Relaxed surfaces of SiNi2Al (Fm-3m)

Miller indices refer to the conventional cell with roughly a = 5.6 Å. A slab's termination, or an adsorbate's site, needn't be the most stable one. Unless it was free, the lattice is the bulk crystal's, which may come from another functional.

A (110) slab (4 Al, 8 Ni and 4 Si atoms), relaxed in r2SCAN:
16
Lattice="3.9809 0 0 0 5.6298 0 0 0 19.9513" pbc="T T F"
Al 0 2.815 6.798
Si 0 0 7.003
Ni 1.99 1.38 7.075
Ni 1.99 4.249 7.075
Si 1.99 2.815 8.931
Al 1.99 0 8.984
Ni 0 1.439 8.989
Ni 0 4.191 8.989
Si 0 0 11.02
Ni 1.99 1.376 10.962
Al 0 2.815 10.967
Ni 1.99 4.254 10.962
Ni 0 1.435 12.877
Si 1.99 2.815 12.948
Ni 0 4.195 12.877
Al 1.99 0 13.153

A (110) slab with CO2H added as an adsorbate (8 Al, 1 C, 1 H, 16 Ni, 2 O and 8 Si atoms), relaxed in r2SCAN with the first 16 atoms held:
36
Lattice="3.9809 5.6298 0 -3.9809 5.6298 0 0 0 19.9513" pbc="T T F"
Al 0 2.815 5.548
Al 0 8.445 5.548
Si 0 0 5.753
Ni -1.99 4.249 5.825
Ni 1.99 4.249 5.825
Si 0 5.63 5.753
Ni -1.99 7.01 5.825
Ni 1.99 7.01 5.825
Ni 0 1.439 7.739
Si -1.99 2.815 7.681
Si 1.99 2.815 7.681
Ni 0 4.191 7.739
Al -1.99 5.63 7.734
Al 1.99 5.63 7.734
Ni 0 7.069 7.739
Ni 0 9.821 7.739
Al -0.017 2.77 9.675
Ni 2.009 4.219 9.726
Ni -1.985 4.264 9.691
Si -3.958 5.614 9.734
Si 0.003 5.622 9.739
Al 0.048 8.396 9.73
Ni -1.947 7.014 9.772
Ni 1.985 6.853 9.926
Ni 0.01 4.161 11.523
Ni 0.021 1.411 11.602
Si -1.951 2.846 11.645
Ni 0.039 9.81 11.598
Si 1.985 2.83 11.684
Ni -0.017 7.008 11.8
Al -2.009 5.6 11.879
Al 2.105 5.528 12.134
C 0.461 6.634 13.584
O 1.469 5.895 13.839
H -0.835 7.707 14.387
O -0.111 7.129 14.668

A (110) slab with CO2H added as an adsorbate (8 Al, 1 C, 1 H, 16 Ni, 2 O and 8 Si atoms), relaxed in r2SCAN with the first 16 atoms held:
36
Lattice="3.9809 5.6298 0 -3.9809 5.6298 0 0 0 19.9513" pbc="T T F"
Al 0 2.815 5.548
Al 0 8.445 5.548
Si 0 0 5.753
Ni -1.99 4.249 5.825
Ni 1.99 4.249 5.825
Si 0 5.63 5.753
Ni -1.99 7.01 5.825
Ni 1.99 7.01 5.825
Ni 0 1.439 7.739
Si -1.99 2.815 7.681
Si 1.99 2.815 7.681
Ni 0 4.191 7.739
Al -1.99 5.63 7.734
Al 1.99 5.63 7.734
Ni 0 7.069 7.739
Ni 0 9.821 7.739
Al -0.014 2.868 9.699
Ni 2.003 4.247 9.732
Si -0.008 5.63 9.668
Ni 2.003 7.013 9.732
Al -0.014 8.392 9.699
Si 3.96 5.63 9.756
Ni -2.027 4.32 9.877
Ni -2.027 6.94 9.877
Ni -0.049 1.608 11.629
Ni -0.049 9.651 11.629
Si 1.94 2.842 11.706
Ni 0.048 4.377 11.656
Ni 0.048 6.883 11.656
Si 1.94 8.417 11.706
Al 2.163 5.63 11.846
Al -2.32 5.63 12.063
C -0.245 5.63 13.248
O -1.469 5.63 13.688
O 0.676 5.63 14.236
H 0.204 5.63 15.088

A (110) slab with CO2H added as an adsorbate (8 Al, 1 C, 1 H, 16 Ni, 2 O and 8 Si atoms), relaxed in r2SCAN with the first 16 atoms held:
36
Lattice="3.9809 5.6298 0 -3.9809 5.6298 0 0 0 19.9513" pbc="T T F"
Al 0 2.815 5.548
Al 0 8.445 5.548
Si 0 0 5.753
Ni -1.99 4.249 5.825
Ni 1.99 4.249 5.825
Si 0 5.63 5.753
Ni -1.99 7.01 5.825
Ni 1.99 7.01 5.825
Ni 0 1.439 7.739
Si -1.99 2.815 7.681
Si 1.99 2.815 7.681
Ni 0 4.191 7.739
Al -1.99 5.63 7.734
Al 1.99 5.63 7.734
Ni 0 7.069 7.739
Ni 0 9.821 7.739
Si 0 0 9.714
Al -0.042 2.752 9.657
Ni 1.968 4.227 9.741
Ni -1.968 7.03 9.743
Al 0.042 8.506 9.658
Ni -1.965 4.347 9.818
Si 0 5.629 9.832
Ni 1.964 6.91 9.821
Ni 0.005 4.008 11.521
Ni -0.005 7.25 11.524
Ni -0.011 1.343 11.612
Ni 0.009 9.916 11.612
Si -1.99 2.815 11.697
Si 1.99 2.815 11.717
Al 1.951 5.604 12.093
Al -1.952 5.654 12.092
O -1.135 5.614 13.805
O 1.136 5.647 13.808
C 0 5.617 14.351
H -0.001 5.594 15.447

A (110) slab with CO2H added as an adsorbate (8 Al, 1 C, 1 H, 16 Ni, 2 O and 8 Si atoms), relaxed in r2SCAN with the first 16 atoms held:
36
Lattice="3.9809 5.6298 0 -3.9809 5.6298 0 0 0 19.9513" pbc="T T F"
Al 0 2.815 5.548
Al 0 8.445 5.548
Si 0 0 5.753
Ni -1.99 4.249 5.825
Ni 1.99 4.249 5.825
Si 0 5.63 5.753
Ni -1.99 7.01 5.825
Ni 1.99 7.01 5.825
Ni 0 1.439 7.739
Si -1.99 2.815 7.681
Si 1.99 2.815 7.681
Ni 0 4.191 7.739
Al -1.99 5.63 7.734
Al 1.99 5.63 7.734
Ni 0 7.069 7.739
Ni 0 9.821 7.739
Al 0.037 2.77 9.681
Ni -2.018 4.184 9.691
Ni 1.982 4.265 9.669
Si 3.951 5.612 9.73
Ni 1.971 7.039 9.701
Al -0.074 8.365 9.743
Si -0.001 5.635 9.77
Ni -2.003 6.802 9.994
Ni -0.035 4.174 11.536
Ni -0.054 1.415 11.608
Ni -0.051 9.813 11.565
Si 1.924 2.864 11.656
Si 1.969 8.451 11.667
Al 1.982 5.601 11.837
Ni -0.07 7.013 11.798
Al -2.108 5.503 12.195
O -0.006 6.972 13.822
O -1.834 5.686 14.003
C -0.859 6.356 14.481
H -0.788 6.38 15.574

A (110) slab (8 Al, 16 Ni and 8 Si atoms), relaxed in HSE06+D4 with the first 16 atoms held:
32
Lattice="3.9809 5.6298 0 -3.9809 5.6298 0 0 0 19.9513" pbc="T T F"
Al 0 2.815 5.548
Al 0 8.445 5.548
Si 0 0 5.753
Ni -1.99 4.249 5.825
Ni 1.99 4.249 5.825
Si 0 5.63 5.753
Ni -1.99 7.01 5.825
Ni 1.99 7.01 5.825
Ni 0 1.439 7.739
Si -1.99 2.815 7.681
Si 1.99 2.815 7.681
Ni 0 4.191 7.739
Al -1.99 5.63 7.734
Al 1.99 5.63 7.734
Ni 0 7.069 7.739
Ni 0 9.821 7.739
Ni -1.99 4.229 9.632
Ni 1.99 4.229 9.632
Ni -1.99 7.031 9.632
Ni 1.99 7.031 9.632
Si 0 0 9.734
Al 0 2.815 9.675
Si 0 5.63 9.734
Al 0 8.445 9.675
Ni 0 1.435 11.568
Si -1.99 2.815 11.598
Si 1.99 2.815 11.598
Ni 0 4.195 11.568
Ni 0 7.065 11.568
Ni 0 9.825 11.568
Al -1.99 5.63 11.762
Al 1.99 5.63 11.762

A (110) slab with CO2H added as an adsorbate (8 Al, 1 C, 1 H, 16 Ni, 2 O and 8 Si atoms), relaxed in HSE06+D4 with the first 16 atoms held:
36
Lattice="3.9809 5.6298 0 -3.9809 5.6298 0 0 0 19.9513" pbc="T T F"
Al 0 2.815 5.548
Al 0 8.445 5.548
Si 0 0 5.753
Ni -1.99 4.249 5.825
Ni 1.99 4.249 5.825
Si 0 5.63 5.753
Ni -1.99 7.01 5.825
Ni 1.99 7.01 5.825
Ni 0 1.439 7.739
Si -1.99 2.815 7.681
Si 1.99 2.815 7.681
Ni 0 4.191 7.739
Al -1.99 5.63 7.734
Al 1.99 5.63 7.734
Ni 0 7.069 7.739
Ni 0 9.821 7.739
Al -0.005 2.775 9.641
Ni -1.988 4.231 9.615
Ni 1.999 4.241 9.681
Si -3.96 5.62 9.704
Si 0.003 5.629 9.693
Ni -1.942 7.011 9.717
Al 0.032 8.395 9.692
Ni 1.989 6.888 9.843
Ni 0.028 1.417 11.544
Ni -0.003 4.173 11.466
Ni 0.035 9.798 11.547
Si 1.973 2.835 11.59
Si -1.956 2.85 11.568
Ni -0.062 6.995 11.734
Al -2.026 5.585 11.779
Al 2.108 5.547 11.99
C 0.435 6.561 13.484
O 1.474 5.867 13.701
H -0.894 7.548 14.323
O -0.149 6.989 14.578

A (110) slab with CO2H added as an adsorbate (8 Al, 1 C, 1 H, 16 Ni, 2 O and 8 Si atoms), relaxed in HSE06+D4 with the first 16 atoms held:
36
Lattice="3.9809 5.6298 0 -3.9809 5.6298 0 0 0 19.9513" pbc="T T F"
Al 0 2.815 5.548
Al 0 8.445 5.548
Si 0 0 5.753
Ni -1.99 4.249 5.825
Ni 1.99 4.249 5.825
Si 0 5.63 5.753
Ni -1.99 7.01 5.825
Ni 1.99 7.01 5.825
Ni 0 1.439 7.739
Si -1.99 2.815 7.681
Si 1.99 2.815 7.681
Ni 0 4.191 7.739
Al -1.99 5.63 7.734
Al 1.99 5.63 7.734
Ni 0 7.069 7.739
Ni 0 9.821 7.739
Al -0.014 2.755 9.612
Al 0.014 8.505 9.612
Si 0 0 9.676
Ni 1.966 4.265 9.72
Ni -1.966 6.995 9.72
Ni -1.963 4.309 9.75
Si 0 5.63 9.779
Ni 1.963 6.95 9.751
Ni -0.006 1.355 11.545
Ni 0.002 3.997 11.457
Ni -0.003 7.263 11.456
Ni 0.006 9.905 11.544
Si -1.991 2.815 11.612
Si 1.99 2.815 11.625
Al -1.983 5.643 11.956
Al 1.983 5.616 11.956
O -1.13 5.619 13.643
O 1.129 5.642 13.643
C 0 5.634 14.185
H 0 5.639 15.281
